Relaxed structures: P63/mmc CrSb(10-10) on Fm-3m TaN(100)

3 cells of CrSb(10-10) on 7 of TaN(100), with [1-213] along [01-3]; the film is strained by +3.2% and −4.9% in the plane and +0.9% along its normal. The learned potential PET-MAD placed the film on the substrate, for up to three pairs of terminations. DFT then relaxed up to 6 Å on each side of the interface, with the rest of the substrate held and the rest of the film rigid, and the same atoms of each slab alone.

The interface (24 Cr, 42 N, 24 Sb and 42 Ta atoms), relaxed in r2SCAN+rVV10:
132
Lattice="3.1032 6.2063 0 -9.3095 3.1032 0 0 0 40.32" pbc="T T F"
N -6.484 3.003 6.554
N -3.381 3.003 6.554
N -0.277 3.003 6.554
N -6.484 6.106 6.554
N -3.381 6.106 6.554
N -0.277 6.106 6.554
N 2.826 6.106 6.554
Ta -1.831 1.448 6.915
Ta -8.037 4.551 6.915
Ta -4.934 4.551 6.915
Ta -1.831 4.551 6.915
Ta 1.272 4.551 6.915
Ta -4.934 7.654 6.915
Ta -1.831 7.654 6.915
Ta -6.444 3.025 8.841
Ta -3.341 3.025 8.841
Ta -0.238 3.025 8.841
Ta -6.444 6.128 8.841
Ta -3.341 6.128 8.841
Ta -0.238 6.128 8.841
Ta 2.865 6.128 8.841
N -1.789 1.476 9.092
N -7.995 4.58 9.092
N -4.892 4.58 9.092
N -1.789 4.58 9.092
N 1.314 4.58 9.092
N -4.892 7.683 9.092
N -1.789 7.683 9.092
N -6.507 3.011 11.095
N -3.404 3.011 11.095
N -0.301 3.011 11.095
N -6.507 6.114 11.095
N -3.404 6.114 11.095
N -0.301 6.114 11.095
N 2.802 6.114 11.095
Ta -1.844 1.462 11.306
Ta -8.05 4.565 11.306
Ta -4.947 4.565 11.306
Ta -1.844 4.565 11.306
Ta 1.259 4.565 11.306
Ta -4.947 7.668 11.306
Ta -1.844 7.668 11.306
Ta -9.291 3.112 13.286
Ta -6.148 3.129 13.275
Ta -3.062 3.14 13.286
Ta 0.043 3.132 13.291
Ta -6.155 6.225 13.272
Ta -3.076 6.225 13.29
Ta 0.037 6.227 13.284
N -7.73 4.65 13.537
N -4.625 1.57 13.573
N -1.523 1.58 13.556
N -4.629 4.671 13.622
N -1.52 4.676 13.563
N 1.579 4.657 13.611
N -4.619 7.793 13.563
N -3.079 3.131 15.54
N -0.073 6.111 15.507
N -6.233 6.188 15.512
N 0.012 0.048 15.628
N -0.074 3.07 15.6
N -3.105 6.272 15.586
Ta -1.687 1.441 15.746
N -6.282 3.068 15.667
Ta -7.735 4.765 15.728
Ta -4.596 1.576 15.799
Ta -4.677 4.636 15.846
Ta -1.635 4.672 15.781
Ta 1.503 4.66 15.834
Ta -4.797 7.669 15.755
N -1.439 1.67 17.814
Ta -6.07 3.145 17.85
N -7.791 4.555 17.784
Ta 3.005 6.106 17.841
Ta -6.341 6.271 17.808
Ta -0.057 6.43 17.848
Ta -3.18 3.073 17.858
Ta 0.092 3.287 17.856
Ta -3.254 6.089 17.862
N -4.646 7.847 17.86
N -1.581 4.68 17.983
N -1.722 7.711 17.98
N -4.755 4.7 18.137
N 1.471 4.811 18.112
Sb -2.928 1.648 20.444
Sb 1.185 2.727 20.482
Sb -3.828 6.756 20.567
Cr -0.543 0.839 21.507
Cr -5.79 4.964 21.514
Cr -6.212 7.627 21.484
Cr -5.246 2.442 21.598
Cr -1.111 3.463 21.603
Cr -1.532 6.041 21.666
Sb -3.437 4.268 22.732
Sb 0.782 5.224 22.734
Sb -7.563 3.197 22.755
Sb -0.825 2.133 24.024
Sb -5.997 6.3 24
Sb -1.851 7.351 24.069
Cr -3.145 2.949 25.2
Cr 0.986 3.971 25.184
Cr -7.8 4.479 25.19
Cr -3.669 5.518 25.188
Cr 0.478 6.541 25.198
Cr -4.198 8.114 25.192
Sb -5.477 3.709 26.387
Sb -1.34 4.744 26.387
Sb 2.798 5.778 26.387
Sb -2.891 1.641 27.599
Sb 1.246 2.675 27.599
Sb -3.926 6.813 27.599
Cr -0.564 0.865 28.811
Cr -5.219 2.417 28.811
Cr -1.081 3.451 28.811
Cr -5.736 5.003 28.811
Cr -1.598 6.037 28.811
Cr -6.253 7.588 28.811
Sb -7.546 3.192 30.024
Sb -3.408 4.227 30.024
Sb 0.729 5.261 30.024
Sb -0.823 2.158 31.236
Sb -5.994 6.295 31.236
Sb -1.857 7.33 31.236
Cr -3.15 2.934 32.448
Cr 0.988 3.968 32.448
Cr -7.805 4.485 32.448
Cr -3.667 5.52 32.448
Cr 0.47 6.554 32.448
Cr -4.184 8.106 32.448
Sb -5.477 3.709 33.66
Sb -1.34 4.744 33.66
Sb 2.798 5.778 33.66

The slab of Fm-3m TaN(100) alone (42 N and 42 Ta atoms), relaxed in r2SCAN+rVV10:
84
Lattice="3.1032 6.2063 0 -9.3095 3.1032 0 0 0 25.6" pbc="T T F"
N -6.484 3.003 7.027
N -3.381 3.003 7.027
N -0.277 3.003 7.027
N -6.484 6.106 7.027
N -3.381 6.106 7.027
N -0.277 6.106 7.027
N 2.826 6.106 7.027
Ta -1.831 1.448 7.388
Ta -8.037 4.551 7.388
Ta -4.934 4.551 7.388
Ta -1.831 4.551 7.388
Ta 1.272 4.551 7.388
Ta -4.934 7.654 7.388
Ta -1.831 7.654 7.388
Ta -6.444 3.025 9.313
Ta -3.341 3.025 9.313
Ta -0.238 3.025 9.313
Ta -6.444 6.128 9.313
Ta -3.341 6.128 9.313
Ta -0.238 6.128 9.313
Ta 2.865 6.128 9.313
N -1.789 1.476 9.564
N -7.995 4.58 9.564
N -4.892 4.58 9.564
N -1.789 4.58 9.564
N 1.314 4.58 9.564
N -4.892 7.683 9.564
N -1.789 7.683 9.564
N -6.507 3.011 11.568
N -3.404 3.011 11.568
N -0.301 3.011 11.568
N -6.507 6.114 11.568
N -3.404 6.114 11.568
N -0.301 6.114 11.568
N 2.802 6.114 11.568
Ta -1.844 1.462 11.779
Ta -8.05 4.565 11.779
Ta -4.947 4.565 11.779
Ta -1.844 4.565 11.779
Ta 1.259 4.565 11.779
Ta -4.947 7.668 11.779
Ta -1.844 7.668 11.779
Ta -6.167 3.153 13.75
Ta 0.041 3.152 13.749
Ta -3.061 6.255 13.749
Ta -3.062 3.149 13.751
Ta -9.268 3.15 13.751
Ta -6.165 6.255 13.752
Ta 0.04 6.256 13.751
N -4.627 1.6 14.064
N -1.52 1.596 14.065
N -7.729 4.702 14.064
N -4.625 4.7 14.063
N -1.521 4.7 14.063
N 1.58 4.702 14.064
N -4.623 7.802 14.064
N -6.257 3.111 16.026
N -3.15 3.102 16.03
N -0.048 3.107 16.025
N -6.256 6.21 16.03
N -3.15 6.204 16.025
N -0.051 6.214 16.028
N 3.058 6.202 16.027
Ta -1.6 1.551 16.273
Ta -7.818 4.658 16.272
Ta -4.708 4.656 16.273
Ta -1.603 4.656 16.272
Ta 1.494 4.659 16.273
Ta -4.702 7.757 16.273
Ta -1.614 7.763 16.272
Ta -0.001 0.02 18.191
Ta -6.206 3.122 18.191
Ta -3.103 3.124 18.192
Ta -0.001 3.121 18.191
Ta -6.205 6.224 18.192
Ta -3.105 6.224 18.191
Ta 0.002 6.224 18.191
N -4.66 1.568 18.594
N -1.561 1.572 18.6
N -7.764 4.673 18.595
N -4.662 4.673 18.6
N -1.56 4.675 18.597
N 1.546 4.671 18.598
N -4.664 7.779 18.597

The strained slab of P63/mmc CrSb(10-10) alone (24 Cr and 24 Sb atoms), relaxed in r2SCAN+rVV10:
48
Lattice="3.1032 6.2063 0 -9.3095 3.1032 0 0 0 26.88" pbc="T T F"
Sb -3.154 1.551 6.885
Sb 0.983 2.586 6.885
Sb -4.188 6.723 6.885
Cr -0.839 0.794 8.041
Cr -5.469 2.309 8.041
Cr -1.332 3.344 8.041
Cr -6.011 4.931 8.041
Cr -1.874 5.965 8.041
Cr -6.504 7.482 8.041
Sb -7.809 3.103 9.148
Sb -3.671 4.138 9.148
Sb 0.466 5.172 9.148
Sb -1.086 2.068 10.495
Sb -6.257 6.206 10.495
Sb -2.12 7.24 10.495
Cr -3.417 2.854 11.639
Cr 0.721 3.889 11.639
Cr -8.064 4.386 11.639
Cr -3.926 5.42 11.639
Cr 0.211 6.455 11.639
Cr -4.451 8.026 11.639
Sb -5.74 3.62 12.834
Sb -1.603 4.655 12.834
Sb 2.535 5.689 12.834
Sb -3.154 1.551 14.046
Sb 0.983 2.586 14.046
Sb -4.189 6.723 14.046
Cr -0.827 0.776 15.258
Cr -5.482 2.327 15.258
Cr -1.344 3.362 15.258
Cr -5.999 4.913 15.258
Cr -1.861 5.947 15.258
Cr -6.516 7.499 15.258
Sb -7.809 3.103 16.471
Sb -3.671 4.137 16.471
Sb 0.466 5.172 16.471
Sb -1.086 2.068 17.683
Sb -6.258 6.206 17.683
Sb -2.12 7.241 17.683
Cr -3.413 2.844 18.895
Cr 0.725 3.879 18.895
Cr -8.068 4.396 18.895
Cr -3.93 5.43 18.895
Cr 0.207 6.465 18.895
Cr -4.447 8.016 18.895
Sb -5.74 3.62 20.107
Sb -1.603 4.655 20.107
Sb 2.535 5.689 20.107
